Relaxed structures: Pm-3m MgAu(111) on P21/c Co2Al9(101)

7 cells of MgAu(111) on 2 of Co2Al9(101), with [12-3] along [010]; the film is strained by +3.1% and +2.1% in the plane and −1.1% along its normal. The learned potential PET-MAD placed the film on the substrate, for up to three pairs of terminations. DFT then relaxed up to 6 Å on each side of the interface, with the rest of the substrate held and the rest of the film rigid, and the same atoms of each slab alone.

The interface (90 Al, 49 Au, 20 Co and 49 Mg atoms), relaxed in r2SCAN+rVV10:
208
Lattice="-12.4311 0 0 -6.2156 -10.8744 0 0 0 38.4" pbc="T T F"
Co -8.288 -1.691 7.243
Co -2.072 -1.691 7.243
Al -13.838 -10.061 7.311
Al -7.623 -10.061 7.311
Al -12.252 -1.224 7.512
Al -6.036 -1.224 7.512
Al -14.802 -6.154 7.717
Al -8.586 -6.154 7.717
Al -13.369 -3.697 7.808
Al -7.154 -3.697 7.808
Al -16.128 -8.427 7.919
Al -9.912 -8.427 7.919
Al -11.094 -5.42 8.232
Al -4.878 -5.42 8.232
Al -10.181 -2.88 8.209
Al -3.965 -2.88 8.209
Al -9.813 -0.213 8.202
Al -3.597 -0.213 8.202
Co -17.982 -9.917 8.532
Co -11.766 -9.917 8.532
Al -12.534 -7.746 8.621
Al -6.319 -7.746 8.621
Co -13.172 -5.593 9.338
Co -6.957 -5.593 9.338
Al -8.033 -1.817 9.549
Al -1.817 -1.817 9.549
Al -13.623 -9.883 10.019
Al -7.407 -9.883 10.019
Al -9.057 -4.554 9.956
Al -2.841 -4.554 9.956
Al -14.81 -7.278 10.244
Al -8.595 -7.278 10.244
Al -11.7 -0.916 10.198
Al -5.484 -0.916 10.198
Al -12.137 -3.589 10.4
Al -5.922 -3.589 10.4
Al -16.932 -9.006 10.513
Al -10.717 -9.006 10.513
Al -11.276 -6.296 10.811
Al -5.06 -6.296 10.811
Co -10.003 -2.561 10.861
Co -3.787 -2.561 10.861
Al -9.321 -0.366 11.375
Al -3.106 -0.366 11.375
Co -14.821 -9.061 11.868
Co -8.605 -9.061 11.868
Al -13.588 -5.405 11.877
Al -7.372 -5.405 11.877
Al -12.674 -8.055 12.24
Al -6.459 -8.055 12.24
Al -7.999 -2.625 12.214
Al -1.784 -2.625 12.214
Al -10.029 -4.415 12.5
Al -3.813 -4.415 12.5
Al -13.137 -10.726 12.578
Al -6.921 -10.726 12.578
Al -15.768 -7.058 12.902
Al -9.57 -7.087 12.908
Al -11.118 -1.656 12.861
Al -4.902 -1.656 12.861
Al -16.721 -9.67 13.214
Al -10.538 -9.695 13.184
Co -5.494 -6.062 13.246
Co -11.714 -6.074 13.275
Al -12.437 -3.909 13.729
Al -6.22 -3.893 13.717
Co -13.131 -1.69 14.11
Co -6.942 -1.7 14.184
Al -8.1 -8.912 14.266
Al -14.379 -8.815 14.356
Al -2.869 -0.689 14.464
Al -9.067 -0.638 14.535
Al -7.569 -6.068 14.581
Al -13.823 -6.115 14.695
Al -11.743 -7.889 14.915
Al -5.488 -7.861 14.919
Al -2.406 -3.411 14.876
Al -8.636 -3.33 15.023
Al -18.344 -10.568 15.187
Al -12.184 -10.582 15.228
Al -10.636 -5.176 15.24
Al -4.46 -5.234 15.305
Al -11.194 -2.444 15.542
Al -4.984 -2.409 15.491
Co -10.027 -9.586 15.57
Co -16.257 -9.527 15.712
Al -9.297 -7.404 16.043
Al -1.079 -1.524 16.412
Al -15.739 -7.381 16.601
Co -14.876 -5.2 16.647
Co -8.679 -5.227 16.645
Al -7.311 -1.462 16.712
Al -6.655 -4.068 16.886
Al -14.193 -9.736 16.953
Al -7.986 -9.655 17.015
Al -6.721 -6.709 17.142
Al -12.715 -4.147 17.072
Al -10.008 -0.638 17.148
Al -3.86 -0.561 17.108
Al -3.037 -3.017 17.442
Al -11.174 -8.79 17.521
Al -5.293 -9.213 17.584
Al -13.194 -6.709 17.577
Co -5.266 -2.381 17.832
Co -11.704 -2.175 17.826
Al -9.543 -3.274 17.922
Al -10.673 -5.764 17.998
Al -4.497 -4.964 18.228
Au -8.786 -7.415 18.585
Al -5.921 -0.28 18.805
Al -1.241 -1.21 18.891
Au -13.323 -8.78 19.143
Au -5.356 -7.196 19.249
Au -7.343 -2.57 19.24
Au -9.402 -10.214 19.304
Au -14.348 -4.394 19.276
Au -11.21 -0.28 19.431
Mg -7.633 -5.209 19.89
Mg -15.237 -6.852 20.048
Mg -11.852 -3.482 20.084
Mg -3.906 -2.043 20.144
Mg -8.551 -0.187 20.147
Mg -6.873 -9.376 20.166
Mg -10.929 -7.976 20.306
Au -5.008 -4.541 20.845
Au -12.75 -6.05 21.03
Au -16.504 -9.078 21.135
Au -9.35 -2.9 21.099
Au -11.842 -10.605 21.251
Au -1.287 -1.469 21.349
Au -8.379 -7.484 21.365
Mg -6.585 -2.408 21.942
Mg -13.705 -8.654 22.003
Mg -5.688 -7.009 22.047
Mg -10.18 -5.446 22.022
Mg -14.63 -4.068 21.995
Mg -9.26 -10.17 22.105
Mg -11.038 -0.809 22.094
Au -7.455 -4.985 22.837
Au -15.452 -6.662 22.92
Au -11.856 -3.368 22.91
Au -3.917 -1.919 22.948
Au -8.323 -0.398 22.93
Au -6.638 -9.593 22.957
Au -11.089 -8.055 23.001
Mg -4.808 -4.48 23.81
Mg -16.35 -9.163 23.898
Mg -12.814 -5.98 23.855
Mg -9.229 -2.926 23.881
Mg -11.911 -10.69 23.954
Mg -8.375 -7.537 23.996
Mg -1.254 -1.357 24.001
Au -9.248 -10.146 24.81
Au -13.688 -8.592 24.81
Au -5.696 -7.039 24.81
Au -10.136 -5.485 24.81
Au -14.576 -3.932 24.81
Au -6.584 -2.378 24.81
Au -11.024 -0.825 24.81
Mg -6.584 -9.628 25.739
Mg -11.024 -8.075 25.739
Mg -15.464 -6.521 25.739
Mg -7.472 -4.968 25.739
Mg -11.912 -3.414 25.739
Mg -3.92 -1.861 25.739
Mg -8.36 -0.307 25.739
Au -11.907 -10.656 26.694
Au -16.346 -9.102 26.694
Au -8.355 -7.549 26.694
Au -12.795 -5.995 26.694
Au -4.803 -4.442 26.694
Au -9.243 -2.888 26.694
Au -1.252 -1.335 26.694
Mg -9.238 -10.137 27.619
Mg -13.678 -8.584 27.619
Mg -5.686 -7.03 27.619
Mg -10.126 -5.477 27.619
Mg -14.566 -3.923 27.619
Mg -6.574 -2.37 27.619
Mg -11.014 -0.817 27.619
Au -6.571 -9.613 28.456
Au -11.01 -8.06 28.456
Au -15.45 -6.506 28.456
Au -7.459 -4.953 28.456
Au -11.898 -3.399 28.456
Au -3.907 -1.846 28.456
Au -8.347 -0.292 28.456
Mg -11.895 -10.653 29.518
Mg -16.335 -9.1 29.518
Mg -8.344 -7.546 29.518
Mg -12.783 -5.993 29.518
Mg -4.792 -4.439 29.518
Mg -9.232 -2.886 29.518
Mg -1.24 -1.332 29.518
Au -9.227 -10.135 30.394
Au -13.666 -8.582 30.394
Au -5.675 -7.028 30.394
Au -10.115 -5.475 30.394
Au -14.554 -3.921 30.394
Au -6.563 -2.368 30.394
Au -11.002 -0.814 30.394
Mg -6.564 -9.617 31.187
Mg -11.004 -8.063 31.187
Mg -15.444 -6.51 31.187
Mg -7.452 -4.957 31.187
Mg -11.892 -3.403 31.187
Mg -3.9 -1.849 31.187
Mg -8.34 -0.296 31.187

The strained slab of Pm-3m MgAu(111) alone (49 Au and 49 Mg atoms), relaxed in r2SCAN+rVV10:
98
Lattice="-12.4311 0 0 -6.2156 -10.8744 0 0 0 25.6" pbc="T T F"
Au -9.267 -10.201 7.016
Au -13.707 -8.646 7.016
Au -5.716 -7.092 7.017
Au -10.156 -5.54 7.016
Au -14.595 -3.986 7.016
Au -6.604 -2.433 7.016
Au -11.043 -0.878 7.016
Mg -6.603 -9.671 7.533
Mg -11.042 -8.118 7.534
Mg -15.483 -6.564 7.534
Mg -7.492 -5.011 7.533
Mg -11.931 -3.457 7.534
Mg -3.939 -1.905 7.533
Mg -8.379 -0.35 7.533
Au -11.927 -10.699 8.375
Au -16.367 -9.145 8.375
Au -8.376 -7.591 8.376
Au -12.815 -6.038 8.375
Au -4.824 -4.485 8.376
Au -9.264 -2.93 8.376
Au -1.272 -1.377 8.377
Mg -9.274 -10.18 9.559
Mg -13.713 -8.626 9.559
Mg -5.722 -7.073 9.56
Mg -10.162 -5.519 9.56
Mg -14.601 -3.966 9.559
Mg -6.61 -2.413 9.559
Mg -11.05 -0.859 9.56
Au -6.606 -9.674 10.388
Au -11.046 -8.12 10.388
Au -15.485 -6.567 10.388
Au -7.494 -5.014 10.388
Au -11.934 -3.459 10.388
Au -3.942 -1.906 10.387
Au -8.381 -0.353 10.387
Mg -11.92 -10.699 11.264
Mg -16.36 -9.146 11.264
Mg -8.368 -7.592 11.265
Mg -12.808 -6.038 11.264
Mg -4.816 -4.485 11.265
Mg -9.256 -2.932 11.265
Mg -1.265 -1.378 11.265
Au -9.246 -10.175 12.238
Au -13.686 -8.621 12.238
Au -5.694 -7.068 12.238
Au -10.134 -5.514 12.238
Au -14.574 -3.961 12.238
Au -6.582 -2.407 12.238
Au -11.022 -0.854 12.238
Mg -6.582 -9.657 13.166
Mg -11.022 -8.104 13.166
Mg -15.462 -6.55 13.166
Mg -7.47 -4.997 13.166
Mg -11.91 -3.443 13.166
Mg -3.918 -1.889 13.166
Mg -8.358 -0.336 13.166
Au -11.905 -10.685 14.121
Au -16.345 -9.131 14.121
Au -8.353 -7.578 14.121
Au -12.793 -6.024 14.121
Au -4.801 -4.471 14.121
Au -9.241 -2.917 14.121
Au -1.25 -1.364 14.121
Mg -9.236 -10.166 15.047
Mg -13.676 -8.613 15.047
Mg -5.685 -7.059 15.047
Mg -10.124 -5.506 15.047
Mg -14.564 -3.952 15.047
Mg -6.572 -2.399 15.047
Mg -11.012 -0.845 15.047
Au -6.569 -9.642 15.884
Au -11.008 -8.089 15.884
Au -15.448 -6.535 15.884
Au -7.457 -4.982 15.884
Au -11.896 -3.428 15.884
Au -3.905 -1.875 15.884
Au -8.345 -0.321 15.884
Mg -11.893 -10.682 16.946
Mg -16.333 -9.129 16.946
Mg -8.342 -7.575 16.946
Mg -12.782 -6.022 16.946
Mg -4.79 -4.468 16.946
Mg -9.23 -2.915 16.946
Mg -1.238 -1.361 16.946
Au -9.225 -10.164 17.821
Au -13.664 -8.611 17.821
Au -5.673 -7.057 17.821
Au -10.113 -5.504 17.821
Au -14.552 -3.95 17.821
Au -6.561 -2.397 17.821
Au -11.001 -0.843 17.821
Mg -6.562 -9.646 18.614
Mg -11.002 -8.092 18.614
Mg -15.442 -6.539 18.614
Mg -7.45 -4.986 18.614
Mg -11.89 -3.432 18.614
Mg -3.898 -1.879 18.614
Mg -8.338 -0.325 18.614

The interface (90 Al, 49 Au, 20 Co and 49 Mg atoms), relaxed in r2SCAN+rVV10:
208
Lattice="-12.4311 0 0 -6.2156 -10.8744 0 0 0 38.4" pbc="T T F"
Al -13.8 -9.55 7.2
Al -7.584 -9.55 7.2
Al -12.496 -1.086 7.497
Al -6.281 -1.086 7.497
Al -14.651 -6.212 7.635
Al -8.436 -6.212 7.635
Al -16.179 -8.368 7.812
Al -9.964 -8.368 7.812
Al -13.165 -3.656 7.892
Al -6.95 -3.656 7.892
Al -9.7 -0.164 8.108
Al -3.484 -0.164 8.108
Al -10.98 -5.437 8.199
Al -4.764 -5.437 8.199
Al -10.427 -2.767 8.337
Al -4.211 -2.767 8.337
Co -17.975 -9.897 8.435
Co -11.76 -9.897 8.435
Al -12.457 -7.715 8.743
Al -6.241 -7.715 8.743
Co -13.122 -5.57 9.329
Co -6.906 -5.57 9.329
Al -8.11 -1.857 9.518
Al -1.894 -1.857 9.518
Al -9.019 -4.503 9.838
Al -2.804 -4.503 9.838
Al -13.719 -9.949 9.87
Al -7.503 -9.949 9.87
Al -11.719 -0.893 10.123
Al -5.504 -0.893 10.123
Al -14.819 -7.267 10.18
Al -8.603 -7.267 10.18
Al -16.909 -9.033 10.448
Al -10.693 -9.033 10.448
Al -12.158 -3.598 10.505
Al -5.942 -3.598 10.505
Al -11.249 -6.279 10.787
Al -5.034 -6.279 10.787
Co -10.033 -2.557 10.837
Co -3.817 -2.557 10.837
Al -9.331 -0.378 11.366
Al -3.115 -0.378 11.366
Co -14.816 -9.072 11.798
Co -8.6 -9.072 11.798
Al -13.614 -5.429 11.836
Al -7.398 -5.429 11.836
Al -12.669 -8.063 12.168
Al -6.454 -8.063 12.168
Al -8.012 -2.624 12.186
Al -1.796 -2.624 12.186
Al -10.029 -4.415 12.449
Al -3.813 -4.415 12.449
Al -13.137 -10.726 12.526
Al -6.921 -10.726 12.526
Al -11.118 -1.656 12.81
Al -4.902 -1.656 12.81
Al -15.768 -7.092 12.851
Al -9.553 -7.092 12.851
Al -10.502 -9.736 13.148
Al -16.709 -9.692 13.162
Co -11.697 -6.06 13.183
Co -5.499 -6.07 13.199
Al -12.428 -3.915 13.719
Al -6.218 -3.895 13.707
Co -13.151 -1.724 14.117
Co -6.932 -1.677 14.126
Al -8.175 -8.816 14.24
Al -14.325 -8.897 14.277
Al -13.72 -6.145 14.617
Al -7.634 -6.129 14.608
Al -9.078 -0.668 14.566
Al -2.858 -0.669 14.567
Al -11.575 -7.847 14.691
Al -5.526 -7.873 14.848
Al -8.59 -3.367 14.852
Al -2.451 -3.355 14.881
Al -18.357 -10.61 15.078
Al -12.206 -10.555 15.132
Al -10.573 -5.253 15.197
Al -4.467 -5.185 15.2
Al -11.166 -2.422 15.481
Al -5.051 -2.367 15.542
Co -16.283 -9.559 15.629
Co -10.075 -9.538 15.612
Al -15.535 -7.408 16.103
Co -14.907 -5.204 16.481
Al -1.006 -1.51 16.54
Co -8.618 -5.183 16.581
Al -7.3 -1.401 16.627
Al -7.941 -9.846 16.665
Al -9.317 -7.493 16.718
Al -12.81 -4.152 16.779
Al -6.509 -4.094 17.03
Al -11.837 -8.667 17.095
Al -14.328 -9.673 17.169
Al -10.287 -0.464 17.196
Al -3.924 -0.541 17.184
Al -6.879 -6.693 17.339
Al -9.263 -3.013 17.369
Al -5.279 -8.763 17.477
Al -3.403 -3.296 17.57
Al -13.484 -6.633 17.841
Al -4.392 -5.88 17.907
Co -11.539 -2.319 17.861
Al -10.552 -5.089 18.04
Co -5.489 -2.109 17.95
Co -7.571 -8.694 18.521
Au -10.154 -9.33 18.821
Al -6.177 -0.032 18.784
Al -6.337 -10.834 18.904
Au -1.582 -2.063 18.914
Co -13.081 -8.698 18.998
Au -15.66 -7.949 18.995
Au -8.703 -6.445 19.269
Au -12.648 -4.722 19.39
Au -5.014 -3.997 19.53
Au -9.353 -1.671 19.473
Mg -7.681 -3.987 20.001
Mg -11.207 -7.099 20.137
Mg -3.81 -1.116 20.141
Mg -5.911 -8.194 20.21
Mg -15.222 -5.47 20.299
Mg -14.624 -10.171 20.399
Mg -11.724 -2.419 20.486
Au -6.541 -1.595 20.818
Au -8.577 -9.131 21.011
Au -17.218 -10.632 21.131
Au -10.084 -4.649 21.164
Au -13.654 -7.548 21.278
Au -5.532 -5.899 21.43
Au -2.044 -3.036 21.407
Mg -11.777 -9.715 21.759
Mg -8.22 -6.561 22.034
Mg -1.127 -0.405 22.076
Mg -16.185 -8.07 22.16
Mg -12.663 -5.021 22.167
Mg -4.677 -3.352 22.175
Mg -9.097 -1.925 22.152
Au -6.441 -8.624 22.935
Au -3.812 -0.74 22.936
Au -10.946 -7.145 22.957
Au -15.282 -5.526 23.044
Au -7.319 -3.953 22.963
Au -14.429 -10.167 23.101
Au -11.767 -2.417 23.137
Mg -6.449 -1.359 23.849
Mg -17.128 -10.692 23.944
Mg -9.127 -9.129 23.863
Mg -9.995 -4.528 23.939
Mg -13.547 -7.61 24.002
Mg -2.045 -2.919 24.048
Mg -5.587 -6.069 24.055
Au -11.796 -9.687 24.878
Au -16.236 -8.134 24.878
Au -8.244 -6.58 24.878
Au -12.684 -5.027 24.878
Au -4.692 -3.473 24.878
Au -9.132 -1.92 24.878
Au -1.141 -0.366 24.878
Mg -14.46 -10.205 25.806
Mg -6.468 -8.652 25.806
Mg -10.908 -7.098 25.806
Mg -15.348 -5.545 25.806
Mg -7.356 -3.991 25.806
Mg -11.796 -2.438 25.806
Mg -3.805 -0.884 25.806
Au -17.129 -10.731 26.761
Au -9.137 -9.177 26.761
Au -13.577 -7.624 26.761
Au -5.585 -6.07 26.761
Au -10.025 -4.517 26.761
Au -2.034 -2.963 26.761
Au -6.473 -1.41 26.761
Mg -11.806 -9.696 27.687
Mg -16.245 -8.142 27.687
Mg -8.254 -6.589 27.687
Mg -12.694 -5.035 27.687
Mg -4.702 -3.482 27.687
Mg -9.142 -1.928 27.687
Mg -1.15 -0.375 27.687
Au -14.473 -10.22 28.524
Au -6.482 -8.666 28.524
Au -10.921 -7.113 28.524
Au -15.361 -5.56 28.524
Au -7.37 -4.006 28.524
Au -11.809 -2.453 28.524
Au -3.818 -0.899 28.524
Mg -17.14 -10.733 29.586
Mg -9.149 -9.18 29.586
Mg -13.588 -7.626 29.586
Mg -5.597 -6.073 29.586
Mg -10.036 -4.519 29.586
Mg -2.045 -2.966 29.586
Mg -6.485 -1.412 29.586
Au -11.817 -9.698 30.462
Au -16.257 -8.144 30.462
Au -8.265 -6.591 30.462
Au -12.705 -5.037 30.462
Au -4.714 -3.484 30.462
Au -9.153 -1.93 30.462
Au -1.162 -0.377 30.462
Mg -14.48 -10.216 31.255
Mg -6.488 -8.663 31.255
Mg -10.928 -7.109 31.255
Mg -15.368 -5.556 31.255
Mg -7.376 -4.002 31.255
Mg -11.816 -2.449 31.255
Mg -3.825 -0.895 31.255

The interface (90 Al, 49 Au, 20 Co and 49 Mg atoms), relaxed in r2SCAN+rVV10:
208
Lattice="-12.4311 0 0 -6.2156 -10.8744 0 0 0 38.4" pbc="T T F"
Al -9.249 -4.188 7.03
Al -3.034 -4.188 7.03
Al -13.796 -9.359 7.717
Al -7.58 -9.359 7.717
Co -8.516 -2.074 7.666
Co -2.301 -2.074 7.666
Al -14.465 -6.417 8.045
Al -8.249 -6.417 8.045
Al -12.68 -0.977 7.977
Al -6.464 -0.977 7.977
Al -16.242 -8.37 8.318
Al -10.027 -8.37 8.318
Al -13.115 -3.681 8.329
Al -6.899 -3.681 8.329
Al -9.709 -0.131 8.374
Al -3.493 -0.131 8.374
Al -10.994 -5.528 8.632
Al -4.778 -5.528 8.632
Al -10.499 -2.714 8.84
Al -4.284 -2.714 8.84
Co -17.978 -9.909 8.941
Co -11.763 -9.909 8.941
Al -12.407 -7.73 9.383
Al -6.192 -7.73 9.383
Co -13.124 -5.579 9.859
Co -6.909 -5.579 9.859
Al -8.152 -1.857 9.977
Al -1.937 -1.857 9.977
Al -9.038 -4.527 10.275
Al -2.822 -4.527 10.275
Al -13.723 -9.946 10.371
Al -7.507 -9.946 10.371
Al -11.715 -0.896 10.598
Al -5.5 -0.896 10.598
Al -14.834 -7.253 10.676
Al -8.618 -7.253 10.676
Al -16.888 -9.055 10.955
Al -10.672 -9.055 10.955
Al -12.176 -3.583 10.97
Al -5.961 -3.583 10.97
Al -11.225 -6.232 11.291
Al -5.009 -6.232 11.291
Co -10.038 -2.574 11.334
Co -3.823 -2.574 11.334
Al -9.329 -0.383 11.831
Al -3.114 -0.383 11.831
Co -14.816 -9.067 12.296
Co -8.6 -9.067 12.296
Al -13.617 -5.417 12.326
Al -7.401 -5.417 12.326
Al -12.661 -8.05 12.618
Al -6.445 -8.05 12.618
Al -8.01 -2.611 12.66
Al -1.795 -2.611 12.66
Al -10.029 -4.415 12.943
Al -3.813 -4.415 12.943
Al -13.137 -10.726 13.021
Al -6.921 -10.726 13.021
Al -15.733 -7.051 13.332
Al -9.569 -7.1 13.339
Al -11.103 -1.674 13.326
Al -4.883 -1.668 13.318
Al -16.713 -9.677 13.647
Al -10.498 -9.741 13.659
Co -11.713 -6.077 13.713
Co -5.469 -6.081 13.678
Al -12.448 -3.891 14.168
Al -6.211 -3.907 14.181
Co -13.155 -1.674 14.634
Co -6.932 -1.699 14.618
Al -8.122 -8.925 14.708
Al -14.386 -8.792 14.797
Al -7.51 -6.15 14.96
Al -9.036 -0.618 15.028
Al -13.806 -6.105 15.193
Al -2.858 -0.689 15.157
Al -11.761 -7.908 15.3
Al -5.442 -7.864 15.341
Al -2.385 -3.381 15.291
Al -8.636 -3.271 15.343
Al -18.392 -10.568 15.578
Al -12.256 -10.561 15.622
Al -4.32 -5.255 15.645
Al -10.654 -5.112 15.657
Al -5.011 -2.392 15.966
Al -11.278 -2.348 16.02
Co -10.101 -9.555 16.089
Co -16.278 -9.539 16.115
Al -9.362 -7.332 16.425
Co -8.607 -5.177 16.808
Al -15.8 -7.394 17.224
Co -14.867 -5.195 17.151
Al -6.635 -4.108 17.248
Al -7.218 -1.42 17.285
Al -1.01 -1.314 17.278
Al -14.199 -9.708 17.389
Al -12.821 -4.052 17.368
Al -8.165 -9.661 17.458
Al -10.027 -0.615 17.617
Al -6.964 -6.794 17.67
Al -3.062 -2.985 17.735
Al -4.312 -0.428 17.679
Al -5.446 -9.243 17.875
Al -9.56 -3.304 17.926
Al -11.058 -8.63 18.072
Co -5.281 -2.524 18.369
Co -11.625 -2.241 18.442
Al -13.402 -6.556 18.553
Al -4.445 -4.96 18.571
Al -9.578 -5.812 18.794
Au -5.038 -7.223 19.368
Au -13.053 -8.979 19.549
Au -8.58 -8.034 19.467
Au -11.706 -4.655 19.603
Au -7.553 -2.9 19.595
Au -2.965 -1.363 19.647
Au -17.378 -10.864 19.8
Mg -14.499 -4.179 20.222
Mg -5.806 -0.781 20.283
Mg -15.579 -8.811 20.432
Mg -7.507 -10.369 20.469
Mg -6.831 -5.518 20.453
Mg -11.127 -7.246 20.636
Mg -10.101 -2.466 20.606
Au -4.808 -3.574 20.919
Au -12.875 -2.127 21.059
Au -10.171 -9.842 21.272
Au -13.806 -6.657 21.302
Au -8.364 -0.356 21.313
Au -9.325 -5.08 21.398
Au -5.83 -8.545 21.608
Mg -4.104 -6.179 22.054
Mg -12.856 -9.271 22.31
Mg -8.447 -7.744 22.28
Mg -12.007 -4.622 22.323
Mg -7.489 -3.028 22.298
Mg -3.073 -1.569 22.311
Mg -11.036 -0.115 22.436
Au -14.698 -4.236 23.038
Au -5.74 -0.986 23.128
Au -15.556 -8.716 23.219
Au -6.696 -5.692 23.205
Au -7.474 -10.306 23.273
Au -11.123 -7.231 23.299
Au -10.178 -2.688 23.305
Mg -4.867 -3.617 24.01
Mg -10.189 -9.834 24.097
Mg -13.79 -6.7 24.136
Mg -12.908 -2.099 24.059
Mg -8.408 -0.49 24.12
Mg -5.754 -8.222 24.233
Mg -9.308 -5.195 24.171
Au -17.312 -10.86 25.059
Au -12.872 -9.306 25.059
Au -8.432 -7.753 25.059
Au -3.993 -6.199 25.059
Au -11.984 -4.646 25.059
Au -7.544 -3.092 25.059
Au -3.105 -1.539 25.059
Mg -7.544 -10.342 25.988
Mg -15.536 -8.788 25.988
Mg -11.096 -7.235 25.988
Mg -6.656 -5.681 25.988
Mg -14.648 -4.128 25.988
Mg -10.208 -2.575 25.988
Mg -5.769 -1.021 25.988
Au -10.213 -9.816 26.942
Au -5.774 -8.263 26.942
Au -13.765 -6.709 26.942
Au -9.325 -5.156 26.942
Au -4.886 -3.602 26.942
Au -12.877 -2.049 26.942
Au -8.437 -0.495 26.942
Mg -17.321 -10.851 27.868
Mg -12.882 -9.298 27.868
Mg -8.442 -7.744 27.868
Mg -4.002 -6.191 27.868
Mg -11.994 -4.637 27.868
Mg -7.554 -3.084 27.868
Mg -3.114 -1.53 27.868
Au -7.558 -10.327 28.705
Au -15.549 -8.774 28.705
Au -11.11 -7.22 28.705
Au -6.67 -5.666 28.705
Au -14.661 -4.113 28.705
Au -10.222 -2.56 28.705
Au -5.782 -1.006 28.705
Mg -10.225 -9.814 29.767
Mg -5.785 -8.26 29.767
Mg -13.776 -6.707 29.767
Mg -9.337 -5.153 29.767
Mg -4.897 -3.6 29.767
Mg -12.888 -2.046 29.767
Mg -8.449 -0.493 29.767
Au -17.333 -10.849 30.643
Au -12.893 -9.296 30.643
Au -8.454 -7.742 30.643
Au -4.014 -6.189 30.643
Au -12.005 -4.635 30.643
Au -7.566 -3.082 30.643
Au -3.126 -1.528 30.643
Mg -7.564 -10.331 31.436
Mg -15.556 -8.777 31.436
Mg -11.116 -7.224 31.436
Mg -6.677 -5.67 31.436
Mg -14.668 -4.117 31.436
Mg -10.228 -2.563 31.436
Mg -5.789 -1.01 31.436
